Relaxed structures: Pm-3m BaNbO3(110) on P4132 Nb3Al2C(110)

3 cells of BaNbO3(110) on 1 of Nb3Al2C(110), with [1-11] along [001]; the film is strained by +0.0% and +0.0% in the plane and +0.1% along its normal. The learned potential PET-MAD placed the film on the substrate, for up to three pairs of terminations. DFT then relaxed up to 6 Å on each side of the interface, with the rest of the substrate held and the rest of the film rigid, and the same atoms of each slab alone.

The interface (24 Al, 12 Ba, 12 C, 48 Nb and 36 O atoms), relaxed in r2SCAN+rVV10:
132
Lattice="7.0812 0 0 0 10.0144 0 0 0 40.32" pbc="T T F"
Al 6.535 4.996 7.026
Al 5.855 7.523 7.028
Nb 4.965 0.495 7.247
Nb 0.348 2.004 7.244
Al 2.232 0.008 7.988
Al 3.072 2.49 7.989
Nb 3.835 5.32 8.01
Nb 1.47 7.189 8.01
C 6.195 1.254 8.729
Al 1.291 4.33 8.721
Al 4.017 8.187 8.719
Nb 5.608 3.384 9.135
Nb 6.786 9.138 9.132
Nb 6.197 6.257 9.6
Nb 4.455 0.811 9.993
Nb 0.854 1.696 9.993
C 4.411 5.022 10.017
C 0.898 7.494 10.018
Nb 2.657 6.259 10.47
Nb 3.225 3.341 10.863
Nb 2.086 9.177 10.862
C 2.655 1.251 11.237
Al 0.509 4.297 11.249
Al 4.804 8.226 11.246
Al 5.803 2.507 11.961
Al 6.588 10.012 11.962
Nb 4.991 5.406 12.105
Nb 0.323 7.109 12.108
Nb 3.857 0.402 12.905
Nb 1.454 2.102 12.905
Al 2.269 5.007 13.05
Al 3.042 7.511 13.05
Al 4.039 3.208 13.754
C 6.196 6.259 13.754
Al 1.272 9.31 13.754
Nb 6.765 4.157 14.156
Nb 5.627 8.36 14.156
Nb 6.196 1.252 14.558
C 4.426 0 15.006
C 0.885 2.504 15.006
Nb 4.426 5.811 15.006
Nb 0.885 6.707 15.006
Nb 2.655 1.252 15.454
Nb 2.087 4.157 15.856
Nb 3.224 8.36 15.856
Al 4.809 3.209 16.273
C 2.666 6.258 16.256
Al 0.482 9.306 16.25
Al 6.562 5 16.986
Al 5.787 7.501 16.956
Nb 4.978 0.46 17.123
Nb 0.304 2.078 17.124
Nb 3.854 5.396 17.915
Nb 1.429 7.094 17.865
Al 2.27 0.012 18.019
Al 3.066 2.494 18.081
Al 1.287 4.298 18.688
Al 3.993 8.202 18.726
C 6.205 1.284 18.94
Nb 6.724 9.231 19.037
Nb 5.582 3.328 19.291
Nb 6.146 6.271 19.561
Nb 1.088 1.683 19.893
C 0.759 7.536 19.989
Nb 4.308 0.873 20.085
C 4.359 4.997 20.106
Nb 2.559 6.255 20.456
Nb 1.906 9.14 20.698
Nb 3.124 3.406 20.899
Al 0.462 4.269 21.069
Al 4.897 8.306 21.076
O 5.019 2.44 21.534
C 2.564 1.209 21.563
O 0.685 9.172 22.332
O 2.931 6.336 22.458
Nb 3.851 1.639 23.101
O 2.97 3.549 23.152
Ba 0.326 1.739 23.337
Nb 1.624 5.163 23.274
Ba 5.158 5.17 23.27
O 5.154 0.152 23.532
Nb 6.447 8.457 23.503
O 0.367 6.733 23.584
Ba 2.864 8.485 23.708
O 2.732 1.024 24.784
O 0.524 4.203 24.824
O 5.198 2.715 24.876
O 5.17 7.609 24.869
O 2.8 5.937 25.038
O 0.384 9.308 25.027
Ba 2.858 3.469 26.213
Nb 1.648 0.17 26.35
Ba 5.175 0.195 26.299
Nb 6.382 3.472 26.256
O 5.247 5.161 26.338
Ba 0.486 6.775 26.329
Nb 4.015 6.8 26.341
O 0.459 1.831 26.354
O 2.859 8.504 26.376
O 2.85 0.985 27.765
O 5.212 2.657 27.767
O 0.49 4.323 27.765
O 2.852 5.995 27.767
O 5.211 7.661 27.765
O 0.492 9.333 27.767
O 5.209 0.15 29.226
Ba 0.465 1.806 29.227
Nb 4.028 1.817 29.226
O 2.849 3.488 29.226
Ba 5.186 5.144 29.227
Nb 1.668 5.155 29.226
O 0.488 6.827 29.226
Ba 2.826 8.482 29.227
Nb 6.389 8.493 29.226
O 2.78 0.938 30.549
O 0.419 4.276 30.549
O 5.14 7.614 30.549
O 5.151 2.614 30.719
O 2.791 5.952 30.719
O 0.431 9.291 30.719
Nb 1.819 0.255 32.117
O 0.481 1.814 32.084
Nb 6.54 3.593 32.117
O 5.202 5.152 32.084
Nb 4.18 6.931 32.117
O 2.841 8.49 32.084
Ba 5.261 0.182 32.241
Ba 2.9 3.521 32.241
Ba 0.54 6.859 32.241
O 2.936 1.048 33.324
O 0.575 4.386 33.324
O 5.296 7.724 33.324

The slab of P4132 Nb3Al2C(110) alone (24 Al, 12 C and 36 Nb atoms), relaxed in r2SCAN+rVV10:
72
Lattice="7.0812 0 0 0 10.0144 0 0 0 28" pbc="T T F"
Al 6.535 4.996 6.937
Al 5.855 7.523 6.938
Nb 4.965 0.495 7.157
Nb 0.348 2.004 7.155
Al 2.232 0.008 7.898
Al 3.072 2.49 7.899
Nb 3.835 5.32 7.92
Nb 1.47 7.189 7.921
C 6.195 1.254 8.64
Al 1.291 4.33 8.632
Al 4.017 8.187 8.63
Nb 5.608 3.384 9.046
Nb 6.786 9.138 9.043
Nb 6.197 6.257 9.51
Nb 4.455 0.811 9.903
Nb 0.854 1.696 9.904
C 4.411 5.022 9.927
C 0.898 7.494 9.928
Nb 2.657 6.259 10.381
Nb 3.225 3.341 10.774
Nb 2.086 9.177 10.773
C 2.655 1.251 11.148
Al 0.509 4.297 11.16
Al 4.804 8.226 11.156
Al 5.803 2.507 11.872
Al 6.588 10.012 11.872
Nb 4.991 5.406 12.015
Nb 0.323 7.109 12.019
Nb 3.857 0.402 12.815
Nb 1.454 2.102 12.815
Al 2.269 5.007 12.96
Al 3.042 7.511 12.96
Al 4.039 3.208 13.665
C 6.196 6.259 13.665
Al 1.272 9.31 13.665
Nb 6.765 4.157 14.067
Nb 5.627 8.36 14.067
Nb 6.196 1.252 14.469
C 4.426 0 14.917
C 0.885 2.504 14.917
Nb 4.426 5.811 14.917
Nb 0.885 6.707 14.917
Nb 2.655 1.252 15.364
Nb 2.087 4.157 15.766
Nb 3.224 8.36 15.766
Al 4.821 3.211 16.163
C 2.656 6.259 16.189
Al 0.49 9.307 16.163
Al 6.574 5.013 16.887
Al 5.818 7.505 16.888
Nb 4.997 0.423 17.015
Nb 0.314 2.08 17.015
Nb 3.847 5.392 17.832
Nb 1.465 7.125 17.832
Al 2.274 0.001 17.938
Al 3.037 2.502 17.938
Al 1.278 4.307 18.63
Al 4.033 8.211 18.63
C 6.196 1.252 18.744
Nb 5.607 3.344 19.07
Nb 6.785 9.175 19.07
Nb 6.196 6.259 19.547
Nb 4.39 0.806 19.921
Nb 0.921 1.697 19.921
C 4.459 4.971 20.031
C 0.851 7.548 20.031
Nb 2.654 6.259 20.305
Nb 3.17 3.374 20.583
Nb 2.141 9.144 20.583
C 2.655 1.252 20.985
Al 0.55 4.23 21.064
Al 4.761 8.287 21.064

The strained slab of Pm-3m BaNbO3(110) alone (12 Ba, 12 Nb and 36 O atoms), relaxed in r2SCAN+rVV10:
60
Lattice="7.0812 0 0 0 10.0144 0 0 0 25.6" pbc="T T F"
O 5.277 2.628 7.281
O 2.916 5.965 7.281
O 0.557 9.303 7.281
Ba 0.508 1.754 8.347
Ba 5.228 5.094 8.347
Ba 2.87 8.432 8.345
O 5.125 0.017 8.477
Nb 4.145 1.823 8.466
O 2.764 3.355 8.478
Nb 1.784 5.16 8.466
O 0.403 6.693 8.478
Nb 6.506 8.499 8.465
O 2.747 0.842 9.841
O 0.386 4.18 9.841
O 5.107 7.518 9.842
O 5.079 2.49 10.041
O 2.719 5.828 10.041
O 0.358 9.167 10.041
Nb 1.641 0.056 11.339
O 0.462 1.728 11.325
Nb 6.362 3.394 11.339
O 5.182 5.066 11.325
Nb 4.002 6.733 11.339
O 2.822 8.404 11.325
Ba 5.162 0.04 11.361
Ba 2.801 3.378 11.361
Ba 0.441 6.716 11.361
O 2.83 0.897 12.793
O 5.192 2.569 12.795
O 0.47 4.236 12.793
O 2.832 5.907 12.795
O 5.19 7.574 12.793
O 0.471 9.245 12.795
O 5.189 0.062 14.254
Ba 0.445 1.718 14.255
Nb 4.008 1.729 14.254
O 2.829 3.401 14.254
Nb 1.648 5.067 14.254
Ba 5.166 5.056 14.255
O 0.468 6.739 14.254
Ba 2.805 8.394 14.255
Nb 6.368 8.405 14.254
O 2.76 0.85 15.577
O 0.399 4.189 15.577
O 5.12 7.527 15.577
O 5.131 2.527 15.748
O 2.771 5.865 15.748
O 0.41 9.203 15.748
Nb 1.799 0.167 17.145
O 0.46 1.726 17.112
Nb 6.52 3.505 17.145
O 5.181 5.064 17.112
Nb 4.159 6.843 17.145
O 2.821 8.402 17.112
Ba 5.24 0.095 17.269
Ba 2.88 3.433 17.269
Ba 0.519 6.771 17.269
O 2.915 0.96 18.352
O 0.555 4.298 18.352
O 5.276 7.636 18.352

The interface (24 Al, 12 Ba, 12 C, 48 Nb and 36 O atoms), relaxed in r2SCAN+rVV10:
132
Lattice="7.0812 0 0 0 10.0144 0 0 0 40.32" pbc="T T F"
C 6.195 1.248 7.017
Al 1.266 4.204 7.007
Al 4.037 8.321 7.007
Nb 5.672 3.359 7.453
Nb 6.712 9.153 7.462
Nb 6.196 6.256 7.765
C 4.413 4.957 8.069
C 0.897 7.561 8.07
Nb 4.501 0.795 8.184
Nb 0.803 1.71 8.181
Nb 2.654 6.255 8.521
Nb 3.236 3.345 9.017
Nb 2.076 9.171 9.018
C 2.654 1.251 9.28
Al 0.491 4.315 9.427
Al 4.822 8.204 9.426
Al 5.813 2.508 10.132
Al 6.577 10.01 10.134
Nb 4.996 5.412 10.244
Nb 0.314 7.102 10.247
Nb 3.838 0.431 11.059
Nb 1.472 2.07 11.058
Al 2.277 5.015 11.185
Al 3.034 7.502 11.184
Al 4.037 3.214 11.902
C 6.193 6.258 11.896
Al 1.276 9.304 11.904
Nb 6.765 4.157 12.298
Nb 5.627 8.36 12.298
Nb 6.196 1.252 12.7
C 4.426 0 13.147
C 0.885 2.504 13.147
Nb 4.426 5.811 13.147
Nb 0.885 6.707 13.147
Nb 2.655 1.252 13.595
Nb 2.087 4.157 13.997
Nb 3.224 8.36 13.997
Al 4.813 3.208 14.399
C 2.655 6.259 14.399
Al 0.498 9.31 14.399
Al 6.583 5.007 15.104
Al 5.809 7.511 15.104
Nb 4.994 0.402 15.249
Nb 0.317 2.102 15.249
Nb 3.847 5.404 16.088
Nb 1.471 7.108 16.079
Al 3.039 2.512 16.191
Al 2.27 10.01 16.195
C 6.2 1.261 16.886
Al 1.283 4.311 16.913
Al 4.042 8.208 16.899
Nb 5.648 3.378 17.307
Nb 6.774 9.159 17.298
Nb 6.187 6.269 17.71
Nb 4.419 0.811 18.08
Nb 0.88 1.708 18.14
C 4.45 5.02 18.204
C 0.891 7.47 18.172
Nb 2.675 6.257 18.69
Nb 3.265 3.336 18.995
Nb 2.075 9.143 18.997
C 2.585 1.248 19.375
Al 0.553 4.334 19.421
Al 4.774 8.241 19.409
Al 6.599 0.012 19.99
Al 5.843 2.569 20.194
Nb 0.245 7.235 20.234
Nb 5.126 5.438 20.275
Nb 3.932 0.59 20.845
Nb 1.417 1.892 21.066
Al 2.64 4.767 21.207
Al 2.934 7.543 21.276
O 6.131 6.553 21.899
O 1.563 3.717 22.298
O 4.16 0.474 22.765
O 3.619 7.725 23.173
O 1.302 1.112 23.311
Nb 4.739 5.992 23.27
Nb 2.518 9.519 23.328
Ba 6.153 9.214 23.393
Nb 0.078 2.797 23.496
Ba 3.702 2.806 23.605
O 5.931 4.335 23.553
Ba 1.092 6.04 23.647
O 5.998 1.795 24.815
O 1.258 8.537 24.816
O 3.551 5.263 24.852
O 5.922 6.9 24.908
O 1.224 3.496 24.986
O 3.51 0.104 25.085
Ba 1.274 1.025 26.332
Nb 4.803 1.013 26.326
Nb 0.083 7.731 26.335
Ba 3.625 7.711 26.283
O 6.006 9.392 26.349
O 3.659 2.725 26.354
Nb 2.458 4.394 26.355
Ba 5.971 4.402 26.363
O 1.256 6.061 26.378
O 3.638 0.219 27.783
O 5.997 1.886 27.781
O 1.277 3.557 27.783
O 3.636 5.224 27.781
O 5.998 6.895 27.783
O 1.276 8.562 27.781
O 1.274 1.051 29.242
Nb 0.093 2.717 29.242
Ba 3.611 2.706 29.243
O 5.995 4.389 29.242
Ba 1.251 6.044 29.243
Nb 4.814 6.055 29.242
O 3.635 7.727 29.242
Nb 2.454 9.393 29.242
Ba 5.972 9.383 29.243
O 5.926 1.839 30.565
O 3.566 5.177 30.565
O 1.205 8.515 30.565
O 3.577 0.177 30.735
O 1.216 3.515 30.735
O 5.937 6.853 30.735
Nb 4.966 1.155 32.132
O 3.627 2.714 32.1
Nb 2.605 4.493 32.132
O 1.266 6.052 32.1
Nb 0.245 7.832 32.132
O 5.987 9.39 32.1
Ba 1.326 1.083 32.257
Ba 6.047 4.421 32.257
Ba 3.686 7.759 32.257
O 6.082 1.948 33.34
O 3.721 5.286 33.34
O 1.361 8.624 33.34

The slab of P4132 Nb3Al2C(110) alone (24 Al, 12 C and 36 Nb atoms), relaxed in r2SCAN+rVV10:
72
Lattice="7.0812 0 0 0 10.0144 0 0 0 28" pbc="T T F"
C 6.195 1.248 6.948
Al 1.266 4.204 6.939
Al 4.037 8.321 6.939
Nb 5.672 3.359 7.385
Nb 6.712 9.153 7.394
Nb 6.196 6.256 7.696
C 4.413 4.957 8.001
C 0.897 7.561 8.002
Nb 4.501 0.795 8.116
Nb 0.803 1.71 8.113
Nb 2.654 6.255 8.453
Nb 3.236 3.345 8.948
Nb 2.076 9.171 8.95
C 2.654 1.251 9.211
Al 0.491 4.315 9.359
Al 4.822 8.204 9.358
Al 5.813 2.508 10.063
Al 6.577 10.01 10.066
Nb 4.996 5.412 10.176
Nb 0.314 7.102 10.179
Nb 3.838 0.431 10.991
Nb 1.472 2.07 10.99
Al 2.277 5.015 11.117
Al 3.034 7.502 11.116
Al 4.037 3.214 11.834
C 6.193 6.258 11.827
Al 1.276 9.304 11.835
Nb 6.765 4.157 12.229
Nb 5.627 8.36 12.229
Nb 6.196 1.252 12.631
C 4.426 0 13.079
C 0.885 2.504 13.079
Nb 4.426 5.811 13.079
Nb 0.885 6.707 13.079
Nb 2.655 1.252 13.527
Nb 2.087 4.157 13.929
Nb 3.224 8.36 13.929
Al 4.813 3.208 14.331
C 2.655 6.259 14.331
Al 0.498 9.31 14.331
Al 6.583 5.007 15.035
Al 5.809 7.511 15.035
Nb 4.994 0.402 15.18
Nb 0.317 2.102 15.18
Nb 3.851 5.397 15.994
Nb 1.46 7.121 15.994
Al 3.046 2.505 16.137
Al 2.265 10.013 16.136
C 6.196 1.252 16.842
Al 1.269 4.299 16.848
Al 4.042 8.219 16.848
Nb 5.638 3.35 17.235
Nb 6.754 9.168 17.235
Nb 6.196 6.259 17.62
Nb 4.418 0.796 18.093
Nb 0.893 1.707 18.093
C 4.438 5.034 18.083
C 0.873 7.485 18.083
Nb 2.656 6.259 18.515
Nb 3.259 3.378 18.964
Nb 2.052 9.141 18.964
C 2.656 1.252 19.324
Al 0.502 4.327 19.406
Al 4.81 8.191 19.406
Al 6.616 0.002 20.053
Al 5.776 2.5 20.05
Nb 5.022 5.328 20.086
Nb 0.289 7.189 20.086
Nb 3.878 0.571 20.842
Nb 1.433 1.932 20.842
Al 2.353 4.994 21.084
Al 2.958 7.527 21.084

The interface (24 Al, 12 Ba, 12 C, 48 Nb and 36 O atoms), relaxed in r2SCAN+rVV10:
132
Lattice="7.0812 0 0 0 10.0144 0 0 0 40.32" pbc="T T F"
Al 3.123 2.562 7.13
Nb 3.731 5.329 7.115
Nb 1.578 7.184 7.117
Al 2.174 9.96 7.13
Al 1.185 4.358 7.652
Al 4.121 8.162 7.658
C 6.194 1.25 8.241
Nb 5.609 3.344 8.334
Nb 6.782 9.171 8.338
Nb 6.195 6.256 8.612
Nb 4.264 0.766 8.928
Nb 1.041 1.74 8.928
C 4.391 5.03 9.056
C 0.919 7.482 9.057
Nb 2.658 6.259 9.576
Nb 3.251 3.342 9.949
Nb 2.063 9.173 9.949
C 2.655 1.25 10.34
Al 0.525 4.287 10.267
Al 4.787 8.234 10.265
Al 5.816 2.508 11.024
Al 6.576 10.011 11.025
Nb 5.012 5.389 11.137
Nb 0.301 7.127 11.139
Nb 3.867 0.407 11.95
Nb 1.443 2.097 11.95
Al 2.269 5.007 12.096
Al 3.042 7.511 12.096
Al 4.039 3.208 12.801
C 6.196 6.259 12.801
Al 1.272 9.31 12.801
Nb 6.765 4.157 13.203
Nb 5.627 8.36 13.203
Nb 6.196 1.252 13.605
C 4.426 0 14.053
C 0.885 2.504 14.053
Nb 4.426 5.811 14.053
Nb 0.885 6.707 14.053
Nb 2.655 1.252 14.5
Nb 2.087 4.157 14.902
Nb 3.224 8.36 14.902
Al 4.813 3.208 15.305
C 2.655 6.259 15.305
Al 0.498 9.31 15.305
Al 6.587 5.005 16.012
Al 5.817 7.504 16.006
Nb 4.992 0.404 16.151
Nb 0.317 2.097 16.17
Nb 3.837 5.396 16.971
Nb 1.47 7.13 16.961
Al 2.264 0.003 17.104
Al 3.023 2.515 17.09
C 6.193 1.259 17.785
Al 1.224 4.297 17.849
Al 4.066 8.22 17.81
Nb 5.583 3.366 18.215
Nb 6.795 9.165 18.199
Nb 6.247 6.262 18.634
Nb 4.471 0.737 19.051
C 4.423 5.021 19.062
C 0.947 7.574 19.067
Nb 0.776 1.743 19.195
Nb 2.662 6.266 19.453
Nb 3.126 3.356 19.819
Nb 2.139 9.2 19.977
C 2.686 1.305 20.087
Al 4.794 8.049 20.325
Al 0.607 4.437 20.437
Al 6.616 0.003 20.849
Al 5.527 2.435 20.823
Nb 5.066 5.238 21.091
Nb 0.207 7.393 21.106
O 2.321 8.568 22.005
O 0.12 5.311 22.076
O 5.132 1.92 22.484
Nb 3.62 2.902 23.236
Nb 1.175 9.621 23.216
O 2.351 1.27 23.309
O 4.729 4.6 23.294
Ba 2.417 6.23 23.346
O 0.046 7.873 23.364
Ba 4.596 9.59 23.373
Ba 0.158 2.914 23.469
Nb 5.934 6.288 23.462
O 7.035 0.414 24.732
O 2.41 3.79 24.683
O 4.684 7.118 24.755
O 2.316 8.781 24.844
O 7.052 5.363 24.873
O 4.626 2.106 24.955
Ba 2.373 1.225 26.21
Nb 5.904 1.224 26.224
Ba 4.733 4.542 26.247
Ba 0.02 7.937 26.237
O 0.042 2.875 26.255
Nb 1.218 4.568 26.256
O 2.375 6.234 26.252
Nb 3.524 7.918 26.251
O 4.736 9.572 26.256
O 0.017 0.393 27.684
O 4.74 2.06 27.686
O 2.377 3.732 27.684
O 0.019 5.398 27.686
O 4.738 7.07 27.684
O 2.379 8.736 27.686
O 2.376 1.228 29.144
Nb 3.556 2.9 29.144
Ba 7.074 2.911 29.146
O 4.736 4.567 29.144
Ba 2.353 6.249 29.146
Nb 5.916 6.238 29.144
O 0.016 7.905 29.144
Nb 1.195 9.576 29.144
Ba 4.713 9.587 29.146
O 7.028 0.441 30.467
O 2.307 3.779 30.467
O 4.668 7.117 30.467
O 4.679 2.103 30.638
O 7.039 5.441 30.638
O 2.318 8.779 30.638
Nb 6.067 1.124 32.035
O 0.008 2.903 32.003
Nb 1.347 4.462 32.035
O 2.368 6.241 32.003
Nb 3.707 7.8 32.035
O 4.729 9.579 32.003
Ba 2.427 1.196 32.16
Ba 4.788 4.534 32.16
Ba 0.067 7.873 32.16
O 0.102 0.331 33.242
O 2.463 3.669 33.242
O 4.823 7.007 33.242

The slab of P4132 Nb3Al2C(110) alone (24 Al, 12 C and 36 Nb atoms), relaxed in r2SCAN+rVV10:
72
Lattice="7.0812 0 0 0 10.0144 0 0 0 26.88" pbc="T T F"
Al 3.123 2.562 6.522
Nb 3.731 5.329 6.506
Nb 1.578 7.184 6.509
Al 2.174 9.96 6.521
Al 1.185 4.358 7.043
Al 4.121 8.162 7.049
C 6.194 1.25 7.632
Nb 5.609 3.344 7.725
Nb 6.782 9.171 7.729
Nb 6.195 6.256 8.003
Nb 4.264 0.766 8.32
Nb 1.041 1.74 8.32
C 4.391 5.03 8.447
C 0.919 7.482 8.448
Nb 2.658 6.259 8.967
Nb 3.251 3.342 9.34
Nb 2.063 9.173 9.34
C 2.655 1.25 9.731
Al 0.525 4.287 9.658
Al 4.787 8.234 9.656
Al 5.816 2.508 10.416
Al 6.576 10.011 10.416
Nb 5.012 5.389 10.529
Nb 0.301 7.127 10.531
Nb 3.867 0.407 11.341
Nb 1.443 2.097 11.342
Al 2.269 5.007 11.488
Al 3.042 7.511 11.488
Al 4.039 3.208 12.192
C 6.196 6.259 12.192
Al 1.272 9.31 12.192
Nb 6.765 4.157 12.594
Nb 5.627 8.36 12.594
Nb 6.196 1.252 12.996
C 4.426 0 13.444
C 0.885 2.504 13.444
Nb 4.426 5.811 13.444
Nb 0.885 6.707 13.444
Nb 2.655 1.252 13.892
Nb 2.087 4.157 14.294
Nb 3.224 8.36 14.294
Al 4.813 3.208 14.696
C 2.655 6.259 14.696
Al 0.498 9.31 14.696
Al 6.589 5.003 15.387
Al 5.803 7.515 15.387
Nb 4.987 0.419 15.56
Nb 0.324 2.085 15.559
Nb 3.833 5.387 16.366
Nb 1.478 7.132 16.366
Al 2.28 -0.001 16.487
Al 3.031 2.504 16.487
C 6.196 1.252 17.199
Al 1.25 4.292 17.238
Al 4.062 8.226 17.238
Nb 5.588 3.33 17.584
Nb 6.805 9.188 17.584
Nb 6.196 6.259 17.923
C 4.454 5.044 18.434
C 0.857 7.473 18.434
Nb 4.513 0.766 18.543
Nb 0.797 1.737 18.543
Nb 2.656 6.259 18.953
Nb 3.261 3.344 19.201
Nb 2.05 9.174 19.201
C 2.655 1.252 19.368
Al 0.602 4.37 19.839
Al 4.71 8.149 19.839
Al 5.754 2.576 20.384
Nb 5.105 5.363 20.367
Nb 0.208 7.155 20.367
Al 6.639 9.943 20.385
